Relaxed structures: P4/mmm K2PtCl4(111) on P42/mnm SnO2(100)

1 cell of K2PtCl4(111) on 4 of SnO2(100), with [01-1] along [01-2]; the film is strained by +0.5% and −3.6% in the plane and +1.2% along its normal. The learned potential PET-MAD placed the film on the substrate, for up to three pairs of terminations. DFT then relaxed up to 6 Å on each side of the interface, with the rest of the substrate held and the rest of the film rigid, and the same atoms of each slab alone.

The interface (24 Cl, 12 K, 64 O, 6 Pt and 32 Sn atoms), relaxed in r2SCAN+rVV10:
138
Lattice="6.4097 4.7519 0 -6.4097 4.7519 0 0 0 53.76" pbc="T T F"
O -0.001 1.725 7.4
O -3.206 6.477 7.4
O -0.001 6.477 7.4
O 3.204 6.477 7.4
Sn -1.603 2.321 8.434
Sn 1.601 2.321 8.434
Sn -1.604 7.073 8.434
Sn 1.601 7.073 8.434
O -3.205 3.425 9.293
O 0 3.425 9.293
O 3.205 3.425 9.293
O 0 8.177 9.293
O -4.809 5.725 9.951
O -1.604 5.725 9.951
O 1.601 5.725 9.951
O 4.806 5.725 9.951
Sn -0.001 0.005 10.836
Sn -3.206 4.757 10.836
Sn -0.001 4.757 10.836
Sn 3.203 4.757 10.836
O -4.809 3.822 11.743
O -1.604 3.822 11.743
O 1.601 3.822 11.743
O 4.806 3.822 11.743
O 0 1.451 12.295
O -3.205 6.203 12.295
O 0 6.203 12.295
O 3.205 6.203 12.295
Sn -1.602 2.376 13.208
Sn 1.602 2.376 13.208
Sn -1.602 7.128 13.208
Sn 1.602 7.128 13.208
O -3.205 3.299 14.131
O 0 3.3 14.131
O 3.205 3.299 14.131
O 0 8.052 14.131
O -4.807 5.676 14.66
O -1.602 5.676 14.66
O 1.602 5.675 14.66
O 4.807 5.676 14.66
Sn 0 0 15.584
Sn -3.205 4.752 15.584
Sn 0 4.752 15.584
Sn 3.205 4.752 15.584
O -4.807 3.828 16.507
O -1.602 3.828 16.507
O 1.602 3.828 16.507
O 4.807 3.828 16.507
O 0 1.452 17.036
O -3.205 6.204 17.036
O 0 6.204 17.036
O 3.205 6.204 17.036
Sn -1.602 2.376 17.96
Sn 1.602 2.376 17.96
Sn -1.602 7.128 17.96
Sn 1.602 7.128 17.96
O -3.205 3.299 18.883
O 0 3.3 18.883
O 3.205 3.299 18.883
O 0 8.052 18.883
O -4.807 5.676 19.412
O -1.602 5.676 19.412
O 1.602 5.675 19.412
O 4.807 5.676 19.412
Sn 0 0 20.336
Sn -3.205 4.752 20.336
Sn 0 4.752 20.336
Sn 3.205 4.752 20.336
O -4.813 3.815 21.248
O -1.603 3.827 21.238
O 1.603 3.831 21.248
O 4.811 3.814 21.244
O 0.006 1.459 21.786
O -3.213 6.189 21.806
O -0.001 6.181 21.811
O 3.205 6.191 21.799
Sn -1.592 2.39 22.695
Sn 1.593 2.409 22.718
Sn -1.605 7.109 22.704
Sn 1.599 7.119 22.709
O -3.208 3.348 23.557
O -0.017 3.383 23.599
O 3.232 3.353 23.571
O -0.015 8.079 23.608
O -4.816 5.794 24.209
O 4.813 5.772 24.199
O -1.612 5.804 24.3
O 1.608 5.822 24.285
Sn -3.214 4.68 25.058
Sn 3.2 4.705 25.067
Sn -0.002 9.462 25.076
Sn 0.001 4.701 25.198
O 1.648 3.883 25.99
O -1.663 3.929 26.085
O -4.812 4.108 26.104
O 4.799 4.24 26.213
Cl -0.099 6.304 27.335
K -1.638 3.833 28.828
K 4.775 3.81 28.887
Pt 1.585 6.2 28.937
Cl 1.524 3.889 29.042
Cl -4.857 3.754 29.1
Cl 3.345 6.18 30.41
Cl -2.725 6.189 30.598
K 2.226 3.783 32.131
Cl -0.977 3.877 32.095
Pt -0.965 6.19 32.093
Cl -0.981 8.502 32.106
K -4.164 3.835 32.153
Cl 0.808 6.19 33.576
Cl 1.027 1.43 33.835
Cl 2.851 3.742 35.279
K -0.372 3.81 35.29
Cl -3.593 3.877 35.301
Pt -3.576 6.186 35.286
K -0.371 8.559 35.289
Cl -1.773 6.19 36.743
Cl -1.555 1.43 37.002
Cl 0.27 3.742 38.447
Pt 0.252 1.433 38.454
K -2.954 3.81 38.458
K 3.457 3.807 38.457
Cl 0.235 8.629 38.469
Cl -4.355 6.19 39.911
Cl 2.274 6.182 40.17
Cl -2.326 3.747 41.606
K 0.873 3.824 41.636
Cl 4.077 3.865 41.621
Pt 4.085 6.182 41.608
K 0.877 8.544 41.636
Cl -0.526 1.429 43.061
Cl -0.336 6.187 43.429
K -1.771 3.722 44.746
Cl -4.915 3.754 44.831
Cl 1.491 3.866 44.84
K 4.64 3.885 44.755
Pt 1.52 6.185 44.83
Cl 3.309 6.185 46.293

The strained slab of P4/mmm K2PtCl4(111) alone (24 Cl, 12 K and 6 Pt atoms), relaxed in r2SCAN+rVV10:
42
Lattice="6.4097 4.7519 0 -6.4097 4.7519 0 0 0 32" pbc="T T F"
Cl -0.232 6.19 6.595
K 4.841 3.73 8.107
Cl -4.829 3.753 8.056
K -1.566 3.899 8.11
Cl 1.581 3.875 8.056
Pt 1.552 6.19 8.053
Cl 3.405 6.191 9.454
Cl -2.799 6.19 9.813
K -4.21 3.796 11.223
K 2.198 3.833 11.222
Cl -1.005 3.879 11.263
Pt -1.001 6.192 11.262
Cl -1.003 8.504 11.256
Cl 0.804 6.194 12.702
Cl 1.023 1.434 12.961
Cl 2.848 3.746 14.405
K -0.376 3.814 14.416
Cl -3.597 3.881 14.428
Pt -3.58 6.19 14.412
K -0.374 8.563 14.415
Cl -1.777 6.194 15.87
Cl -1.558 1.434 16.128
Pt 0.248 1.438 17.58
Cl 0.266 3.746 17.573
K -2.957 3.814 17.584
K 3.454 3.811 17.583
Cl 0.231 8.633 17.595
Cl -4.359 6.194 19.037
Cl 2.27 6.186 19.296
Cl -2.329 3.751 20.732
Cl 4.074 3.869 20.747
Pt 4.082 6.186 20.734
K 0.869 3.828 20.762
K 0.873 8.548 20.762
Cl -0.53 1.433 22.188
Cl -0.34 6.191 22.555
K -1.775 3.726 23.872
K 4.637 3.889 23.881
Cl -4.918 3.758 23.957
Cl 1.487 3.87 23.966
Pt 1.516 6.189 23.956
Cl 3.305 6.189 25.419
